Relaxed structures: P-3m1 HfS2(0001) on I-42d AgAlTe2(101)

11 cells of HfS2(0001) on 3 of AgAlTe2(101), with [1-100] along [010]; the film is strained by +2.2% and +0.8% in the plane and −0.8% along its normal. The learned potential PET-MAD placed the film on the substrate, for up to three pairs of terminations. DFT then relaxed up to 6 Å on each side of the interface, with the rest of the substrate held and the rest of the film rigid, and the same atoms of each slab alone.

The interface (24 Ag, 24 Al, 44 Hf, 88 S and 48 Te atoms), relaxed in r2SCAN+rVV10:
228
Lattice="6.3378 0 0 -3.1689 20.3958 0 0 0 57.6" pbc="T T F"
Te 1.656 1.178 6.715
Te 4.825 7.977 6.715
Te 1.656 14.775 6.715
Te 1.634 5.383 7.673
Te -1.535 12.182 7.673
Te 1.634 18.98 7.673
Al 2.753 3.091 7.966
Al -0.416 9.889 7.966
Al 2.753 16.688 7.966
Al 0.004 0.51 8.591
Al 3.173 7.308 8.591
Al 0.004 14.107 8.591
Te 4.884 2.64 9.32
Te 1.715 9.439 9.32
Te -1.454 16.238 9.32
Ag 0.147 4.862 9.969
Ag 3.316 11.66 9.969
Ag 0.147 18.459 9.969
Te 4.602 6.777 10.741
Te 1.433 13.576 10.741
Te -1.735 20.374 10.741
Ag 3.149 2.061 11.42
Ag -0.02 8.859 11.42
Ag 3.149 15.658 11.42
Te 1.584 4.203 12.262
Te -1.584 11.002 12.262
Te 1.584 17.8 12.262
Al 3.169 6.212 12.85
Al 0 13.011 12.85
Al 3.169 19.809 12.85
Te 4.882 1.482 13.55
Te 1.713 8.281 13.55
Te -1.456 15.079 13.55
Al 0 3.551 14.251
Al 3.169 10.35 14.251
Al 0 17.148 14.251
Te 4.753 5.56 14.838
Te 1.584 12.359 14.838
Te -1.584 19.157 14.838
Ag 3.169 0.89 15.653
Ag 0 7.689 15.653
Ag 3.169 14.488 15.653
Te 1.456 2.959 16.354
Te 4.625 9.758 16.354
Te 1.456 16.556 16.354
Ag 3.169 5.028 17.055
Ag 0 11.827 17.055
Ag 3.169 18.625 17.055
Te 4.753 0.358 17.87
Te 1.584 7.157 17.87
Te -1.584 13.956 17.87
Al 0 2.368 18.457
Al 3.169 9.166 18.457
Al 0 15.965 18.457
Te 4.882 4.436 19.158
Te 1.713 11.235 19.158
Te -1.456 18.034 19.158
Al 0 6.505 19.859
Al 3.169 13.304 19.859
Al 0 20.102 19.859
Te 1.584 1.716 20.446
Te 4.753 8.514 20.446
Te 1.584 15.313 20.446
Ag 3.169 3.845 21.26
Ag 0 10.643 21.26
Ag 3.169 17.442 21.26
Te 1.456 5.913 21.961
Te -1.713 12.712 21.961
Te 1.456 19.511 21.961
Ag 0 1.184 22.662
Ag 3.169 7.982 22.662
Ag 0 14.781 22.662
Te 4.797 3.347 23.438
Te -1.543 16.95 23.449
Te 1.594 10.14 23.461
Al 0.03 5.331 24.091
Al 3.199 12.102 24.082
Al 0.047 18.911 24.1
Te 1.77 0.627 24.704
Te 4.959 7.444 24.732
Te 1.816 14.246 24.68
Al 3.254 2.691 25.435
Al 0.096 9.497 25.517
Al 3.283 16.288 25.476
Te 1.689 4.741 26.063
Te -1.545 11.509 26.089
Te 1.692 18.334 26.091
Ag -0.289 13.976 26.305
Ag 6.045 0.497 26.441
Ag 2.856 7.282 26.41
Ag 0.058 3.286 27.59
Te 4.138 1.928 27.708
Te 1.183 8.887 27.741
Te -2.017 15.509 27.673
Ag -0.038 17.283 27.876
Ag 2.961 10.892 28.033
S 3.101 12.096 30.535
S -0.034 2.856 30.624
S 3.121 4.696 30.617
S -0.048 6.567 30.623
S 3.133 8.407 30.64
S -0.065 10.256 30.636
S -0.075 13.992 30.586
S -0.062 17.686 30.591
S 3.105 19.552 30.615
S 3.11 0.996 30.688
S 3.094 15.848 30.659
Hf 5.247 4.714 32.03
Hf 2.076 6.55 32.033
Hf 2.055 10.26 32.044
Hf -1.103 12.117 31.992
Hf 2.039 13.993 31.997
Hf 2.058 17.692 32.038
Hf -1.116 19.55 32.046
Hf 5.231 0.993 32.073
Hf 2.075 2.859 32.07
Hf -1.104 8.412 32.063
Hf -1.13 15.822 32.059
S 4.171 10.296 33.442
S 1.01 12.136 33.418
S 4.159 13.947 33.417
S 0.991 15.823 33.44
S 1.008 0.997 33.472
S 4.202 2.871 33.463
S 1.02 4.717 33.463
S 4.189 6.554 33.461
S 1.024 8.413 33.455
S -2.155 17.692 33.452
S 1.01 19.526 33.465
S 3.142 1.004 36.464
S -0.027 2.858 36.464
S 3.142 4.712 36.464
S -0.027 6.566 36.464
S 3.142 8.42 36.464
S -0.027 10.274 36.464
S 3.142 12.129 36.464
S -0.027 13.983 36.464
S 3.142 15.837 36.464
S -0.027 17.691 36.464
S 3.142 19.545 36.464
Hf 5.258 1.004 37.875
Hf 2.089 2.859 37.875
Hf 5.258 4.713 37.875
Hf 2.089 6.567 37.875
Hf -1.08 8.421 37.875
Hf 2.089 10.275 37.875
Hf -1.08 12.129 37.875
Hf 2.089 13.984 37.875
Hf -1.08 15.838 37.875
Hf 2.089 17.692 37.875
Hf -1.08 19.546 37.875
S 1.04 1.005 39.287
S 4.209 2.859 39.287
S 1.04 4.713 39.287
S 4.209 6.567 39.287
S 1.04 8.421 39.287
S 4.209 10.276 39.287
S 1.04 12.13 39.287
S -2.128 13.984 39.287
S 1.04 15.838 39.287
S -2.128 17.692 39.287
S 1.04 19.546 39.287
S 3.142 1.004 42.299
S -0.027 2.858 42.299
S 3.142 4.712 42.299
S -0.027 6.566 42.299
S 3.142 8.42 42.299
S -0.027 10.274 42.299
S 3.142 12.129 42.299
S -0.027 13.983 42.299
S 3.142 15.837 42.299
S -0.027 17.691 42.299
S 3.142 19.545 42.299
Hf 5.258 1.004 43.711
Hf 2.089 2.859 43.711
Hf 5.258 4.713 43.711
Hf 2.089 6.567 43.711
Hf -1.08 8.421 43.711
Hf 2.089 10.275 43.711
Hf -1.08 12.129 43.711
Hf 2.089 13.984 43.711
Hf -1.08 15.838 43.711
Hf 2.089 17.692 43.711
Hf -1.08 19.546 43.711
S 1.04 1.005 45.122
S 4.209 2.859 45.122
S 1.04 4.713 45.122
S 4.209 6.567 45.122
S 1.04 8.421 45.122
S 4.209 10.276 45.122
S 1.04 12.13 45.122
S -2.128 13.984 45.122
S 1.04 15.838 45.122
S -2.128 17.692 45.122
S 1.04 19.546 45.122
S 3.165 1.001 48.13
S -0.004 2.855 48.13
S 3.165 4.709 48.13
S -0.004 6.563 48.13
S 3.165 8.417 48.13
S -0.004 10.271 48.13
S 3.165 12.126 48.13
S -0.004 13.98 48.13
S 3.165 15.834 48.13
S -0.004 17.688 48.13
S 3.165 19.542 48.13
Hf 5.282 0.996 49.54
Hf 2.113 2.85 49.54
Hf 5.282 4.704 49.54
Hf 2.113 6.558 49.54
Hf -1.056 8.412 49.54
Hf 2.113 10.267 49.54
Hf -1.056 12.121 49.54
Hf 2.113 13.975 49.54
Hf -1.056 15.829 49.54
Hf 2.113 17.683 49.54
Hf -1.056 19.537 49.54
S 1.062 1.002 50.95
S 4.23 2.856 50.95
S 1.061 4.71 50.95
S 4.23 6.564 50.95
S 1.062 8.419 50.95
S 4.23 10.273 50.95
S 1.062 12.127 50.95
S -2.107 13.981 50.95
S 1.062 15.835 50.95
S -2.107 17.689 50.95
S 1.062 19.544 50.95

The strained slab of P-3m1 HfS2(0001) alone (44 Hf and 88 S atoms), relaxed in r2SCAN+rVV10:
132
Lattice="6.3378 0 0 -3.1689 20.3958 0 0 0 33.6" pbc="T T F"
S 3.126 1.021 6.654
S -0.042 2.873 6.652
S 3.125 4.729 6.652
S -0.044 6.585 6.652
S 3.127 8.438 6.652
S -0.043 10.291 6.652
S 3.127 12.145 6.651
S -0.043 14.002 6.652
S 3.127 15.856 6.652
S -0.044 17.709 6.654
S 3.125 19.564 6.654
Hf 5.245 1.018 8.066
Hf 2.079 2.874 8.066
Hf 5.25 4.726 8.057
Hf 2.078 6.583 8.061
Hf -1.093 8.435 8.067
Hf 2.079 10.291 8.063
Hf -1.085 12.143 8.061
Hf 2.082 14 8.055
Hf -1.09 15.852 8.069
Hf 2.076 17.706 8.064
Hf -1.092 19.561 8.063
S 1.024 1.021 9.474
S 4.196 2.878 9.472
S 1.025 4.731 9.471
S 4.194 6.583 9.47
S 1.026 8.438 9.471
S 4.194 10.294 9.472
S 1.028 12.148 9.47
S -2.144 13.999 9.471
S 1.026 15.854 9.472
S -2.144 17.711 9.473
S 1.026 19.564 9.473
S 3.153 1.025 12.463
S -0.016 2.879 12.463
S 3.153 4.734 12.463
S -0.016 6.588 12.463
S 3.153 8.442 12.463
S -0.016 10.296 12.463
S 3.153 12.15 12.463
S -0.016 14.004 12.463
S 3.153 15.859 12.463
S -0.016 17.713 12.463
S 3.153 19.567 12.463
Hf 5.27 1.026 13.874
Hf 2.101 2.88 13.874
Hf 5.27 4.735 13.874
Hf 2.101 6.589 13.874
Hf -1.068 8.443 13.874
Hf 2.101 10.297 13.874
Hf -1.068 12.151 13.874
Hf 2.101 14.005 13.874
Hf -1.068 15.86 13.874
Hf 2.101 17.714 13.874
Hf -1.068 19.568 13.874
S 1.052 1.027 15.286
S 4.221 2.881 15.286
S 1.052 4.735 15.286
S 4.221 6.589 15.286
S 1.052 8.443 15.286
S 4.221 10.297 15.286
S 1.052 12.152 15.286
S -2.117 14.006 15.286
S 1.052 15.86 15.286
S -2.117 17.714 15.286
S 1.052 19.568 15.286
S 3.153 1.025 18.299
S -0.016 2.879 18.299
S 3.153 4.734 18.299
S -0.016 6.588 18.299
S 3.153 8.442 18.299
S -0.016 10.296 18.299
S 3.153 12.15 18.299
S -0.016 14.004 18.299
S 3.153 15.859 18.299
S -0.016 17.713 18.299
S 3.153 19.567 18.299
Hf 5.27 1.026 19.71
Hf 2.101 2.88 19.71
Hf 5.27 4.735 19.71
Hf 2.101 6.589 19.71
Hf -1.068 8.443 19.71
Hf 2.101 10.297 19.71
Hf -1.068 12.151 19.71
Hf 2.101 14.005 19.71
Hf -1.068 15.86 19.71
Hf 2.101 17.714 19.71
Hf -1.068 19.568 19.71
S 1.052 1.027 21.122
S 4.221 2.881 21.122
S 1.052 4.735 21.122
S 4.221 6.589 21.122
S 1.052 8.443 21.122
S 4.221 10.297 21.122
S 1.052 12.152 21.122
S -2.117 14.006 21.122
S 1.052 15.86 21.122
S -2.117 17.714 21.122
S 1.052 19.568 21.122
S 3.177 1.022 24.13
S 0.008 2.877 24.13
S 3.177 4.731 24.13
S 0.008 6.585 24.13
S 3.177 8.439 24.13
S 0.008 10.293 24.13
S 3.177 12.147 24.13
S 0.008 14.002 24.13
S 3.177 15.856 24.13
S 0.008 17.71 24.13
S 3.177 19.564 24.13
Hf 5.293 1.018 25.539
Hf 2.125 2.872 25.539
Hf 5.293 4.726 25.539
Hf 2.125 6.58 25.539
Hf -1.044 8.434 25.539
Hf 2.125 10.288 25.539
Hf -1.044 12.143 25.539
Hf 2.125 13.997 25.539
Hf -1.044 15.851 25.539
Hf 2.125 17.705 25.539
Hf -1.044 19.559 25.539
S 1.073 1.024 26.949
S 4.242 2.878 26.949
S 1.073 4.732 26.949
S 4.242 6.586 26.949
S 1.073 8.44 26.949
S 4.242 10.295 26.949
S 1.073 12.149 26.949
S -2.096 14.003 26.949
S 1.073 15.857 26.949
S -2.096 17.711 26.949
S 1.073 19.565 26.949

The interface (24 Ag, 24 Al, 44 Hf, 88 S and 48 Te atoms), relaxed in r2SCAN+rVV10:
228
Lattice="6.3378 0 0 -3.1689 20.3958 0 0 0 57.6" pbc="T T F"
Te 4.115 3.923 6.546
Te 0.946 10.721 6.546
Te -2.223 17.52 6.546
Ag -0.236 2.425 7.364
Ag 2.932 9.223 7.364
Ag -0.236 16.022 7.364
Ag -0.379 5.281 8.017
Ag 2.79 12.079 8.017
Ag -0.379 18.878 8.017
Te 1.749 1.103 8.476
Te 4.918 7.901 8.476
Te 1.749 14.7 8.476
Al 3.259 3.264 8.893
Al 0.09 10.063 8.893
Al 3.259 16.861 8.893
Te 1.759 5.293 9.716
Te -1.41 12.092 9.716
Te 1.759 18.891 9.716
Al 0.016 0.611 10.395
Al 3.185 7.41 10.395
Al 0.016 14.209 10.395
Te 4.763 2.606 10.966
Te 1.594 9.405 10.966
Te -1.575 16.204 10.966
Ag 0 4.735 11.798
Ag 3.169 11.533 11.798
Ag 0 18.332 11.798
Te 1.456 0.005 12.499
Te 4.625 6.804 12.499
Te 1.456 13.602 12.499
Ag 3.169 2.074 13.2
Ag 0 8.873 13.2
Ag 3.169 15.671 13.2
Te 1.584 4.203 14.014
Te -1.584 11.002 14.014
Te 1.584 17.8 14.014
Al 3.169 6.212 14.601
Al 0 13.011 14.601
Al 3.169 19.809 14.601
Te 4.882 1.482 15.302
Te 1.713 8.281 15.302
Te -1.456 15.079 15.302
Al 0 3.551 16.003
Al 3.169 10.35 16.003
Al 0 17.148 16.003
Te 4.753 5.56 16.59
Te 1.584 12.359 16.59
Te -1.584 19.157 16.59
Ag 3.169 0.89 17.405
Ag 0 7.689 17.405
Ag 3.169 14.488 17.405
Te 1.456 2.959 18.106
Te 4.625 9.758 18.106
Te 1.456 16.556 18.106
Ag 3.169 5.028 18.807
Ag 0 11.827 18.807
Ag 3.169 18.625 18.807
Te 4.753 0.358 19.621
Te 1.584 7.157 19.621
Te -1.584 13.956 19.621
Al 0 2.368 20.209
Al 3.169 9.166 20.209
Al 0 15.965 20.209
Te 4.882 4.436 20.91
Te 1.713 11.235 20.91
Te -1.456 18.034 20.91
Al 0 6.505 21.61
Al 3.169 13.304 21.61
Al 0 20.102 21.61
Te 1.584 1.716 22.198
Te 4.753 8.514 22.198
Te 1.584 15.313 22.198
Ag 3.17 3.852 23.065
Ag -0.006 10.657 23.059
Ag 3.158 17.457 23.054
Te 1.45 5.951 23.711
Te -1.725 12.753 23.713
Te 1.437 19.546 23.718
Ag 0.211 1.013 24.518
Ag 3.381 7.823 24.526
Ag 0.206 14.63 24.525
Te 4.927 3.232 25.123
Te 1.736 10.03 25.129
Te -1.451 16.826 25.129
Al 0.003 5.388 25.832
Al 3.149 12.186 25.822
Al -0.028 18.975 25.828
Al 2.782 2.778 26.446
Al -0.404 9.595 26.471
Al 2.746 16.386 26.466
Te 1.651 0.499 26.826
Te 4.829 7.299 26.828
Te 1.64 14.091 26.83
Te 1.726 4.733 27.64
Te -1.477 11.557 27.646
Te 1.649 18.315 27.671
S 0.155 1.188 30.733
S 3.324 3.047 30.743
S 3.338 14.15 30.737
S 0.173 16.014 30.734
S 0.164 19.726 30.741
S 0.144 4.898 30.781
S 3.318 6.744 30.76
S 0.152 8.603 30.752
S 3.327 10.448 30.778
S 0.175 12.299 30.767
S 3.347 17.866 30.752
Hf 2.278 1.181 32.147
Hf 5.441 3.037 32.165
Hf 2.267 4.895 32.189
Hf -0.902 6.743 32.176
Hf 2.275 8.6 32.173
Hf -0.892 10.452 32.192
Hf 2.286 12.301 32.179
Hf -0.876 14.161 32.152
Hf 2.292 16.008 32.156
Hf -0.877 17.865 32.159
Hf 2.285 19.727 32.156
S 4.393 1.179 33.571
S 1.224 3.024 33.576
S 4.383 4.885 33.591
S 1.218 6.752 33.592
S 4.392 8.596 33.595
S 1.225 10.451 33.597
S 4.405 12.32 33.586
S 1.237 14.169 33.578
S -1.929 16.013 33.571
S 1.24 17.868 33.568
S -1.936 19.726 33.567
S 0.184 1.183 36.595
S 3.353 3.037 36.595
S 0.184 4.891 36.595
S 3.353 6.745 36.595
S 0.184 8.599 36.595
S 3.353 10.453 36.595
S 0.184 12.307 36.595
S 3.353 14.162 36.595
S 0.184 16.016 36.595
S 3.353 17.87 36.595
S 0.184 19.724 36.595
Hf 2.3 1.183 38.007
Hf 5.469 3.038 38.007
Hf 2.3 4.892 38.007
Hf -0.869 6.746 38.007
Hf 2.3 8.6 38.007
Hf -0.869 10.454 38.007
Hf 2.3 12.309 38.007
Hf -0.869 14.163 38.007
Hf 2.3 16.017 38.007
Hf -0.869 17.871 38.007
Hf 2.3 19.725 38.007
S 4.42 1.184 39.418
S 1.251 3.038 39.418
S 4.42 4.892 39.418
S 1.252 6.746 39.418
S 4.42 8.601 39.418
S 1.252 10.455 39.418
S 4.42 12.309 39.418
S 1.251 14.163 39.418
S -1.917 16.017 39.418
S 1.252 17.871 39.418
S -1.917 19.726 39.418
S 0.184 1.183 42.431
S 3.353 3.037 42.431
S 0.184 4.891 42.431
S 3.353 6.745 42.431
S 0.184 8.599 42.431
S 3.353 10.453 42.431
S 0.184 12.307 42.431
S 3.353 14.162 42.431
S 0.184 16.016 42.431
S 3.353 17.87 42.431
S 0.184 19.724 42.431
Hf 2.3 1.183 43.842
Hf 5.469 3.038 43.842
Hf 2.3 4.892 43.842
Hf -0.869 6.746 43.842
Hf 2.3 8.6 43.842
Hf -0.869 10.454 43.842
Hf 2.3 12.309 43.842
Hf -0.869 14.163 43.842
Hf 2.3 16.017 43.842
Hf -0.869 17.871 43.842
Hf 2.3 19.725 43.842
S 4.42 1.184 45.254
S 1.251 3.038 45.254
S 4.42 4.892 45.254
S 1.252 6.746 45.254
S 4.42 8.601 45.254
S 1.252 10.455 45.254
S 4.42 12.309 45.254
S 1.251 14.163 45.254
S -1.917 16.017 45.254
S 1.252 17.871 45.254
S -1.917 19.726 45.254
S 0.207 1.18 48.262
S 3.376 3.034 48.262
S 0.207 4.888 48.262
S 3.376 6.742 48.262
S 0.207 8.596 48.262
S 3.376 10.45 48.262
S 0.207 12.305 48.262
S 3.376 14.159 48.262
S 0.207 16.013 48.262
S 3.376 17.867 48.262
S 0.207 19.721 48.262
Hf 2.324 1.175 49.671
Hf 5.493 3.029 49.671
Hf 2.324 4.883 49.671
Hf -0.845 6.737 49.671
Hf 2.324 8.591 49.671
Hf -0.845 10.446 49.671
Hf 2.324 12.3 49.671
Hf -0.845 14.154 49.671
Hf 2.324 16.008 49.671
Hf -0.845 17.862 49.671
Hf 2.324 19.716 49.671
S 4.441 1.181 51.082
S 1.273 3.035 51.082
S 4.441 4.889 51.082
S 1.273 6.744 51.082
S 4.441 8.598 51.082
S 1.273 10.452 51.082
S -1.896 12.306 51.082
S 1.273 14.16 51.082
S -1.896 16.014 51.082
S 1.273 17.869 51.082
S -1.896 19.723 51.082
